Relaxed crystal structures

FeCo2Sn3 (Cmmm), relaxed in PBEsol:
{"group": "Cmmm", "cell": {"a": 5.28, "b": 8.946, "c": 4.234}, "sites": [["Fe", "2b", 0.5, 0, 0], ["Co", "4e", 0.25, 0.25, 0], ["Sn", "2a", 0, 0, 0], ["Sn", "4j", 0, 0.3308, 0.5]]}

FeCoGa6 (Cmmm), relaxed in PBEsol:
{"group": "Cmmm", "cell": {"a": 8.733, "b": 8.733, "c": 6.413}, "sites": [["Fe", "4g", 0.3447, 0, 0], ["Co", "4j", 0, 0.1547, 0.5], ["Ga", "4e", 0.25, 0.25, 0], ["Ga", "4f", 0.25, 0.25, 0.5], ["Ga", "8o", 0.1542, 0, 0.2595], ["Ga", "8n", 0, 0.3452, 0.2392]]}

Fe3SnGe2 (P6/mmm), relaxed in PBEsol:
{"group": "P6/mmm", "cell": {"a": 5.104, "c": 3.875}, "sites": [["Fe", "3f", 0.5, 0, 0], ["Sn", "1a", 0, 0, 0], ["Ge", "2d", "1/3", "2/3", 0.5]]}

Fe3Sn2Ge (P6/mmm), relaxed in PBEsol:
{"group": "P6/mmm", "cell": {"a": 5.144, "c": 8.268}, "sites": [["Fe", "6i", 0.5, 0, 0.2337], ["Ge", "2c", "1/3", "2/3", 0], ["Sn", "2d", "1/3", "2/3", 0.5], ["Sn", "2e", 0, 0, 0.2353]]}

Fe6Co3Sn7Ge2 (P6/mmm), relaxed in PBEsol:
{"group": "P6/mmm", "cell": {"a": 5.168, "c": 12.447}, "sites": [["Fe", "6i", 0.5, 0, 0.1551], ["Co", "3g", 0.5, 0, 0.5], ["Ge", "2c", "1/3", "2/3", 0], ["Sn", "4h", "1/3", "2/3", 0.3322], ["Sn", "2e", 0, 0, 0.1558], ["Sn", "1b", 0, 0, 0.5]]}
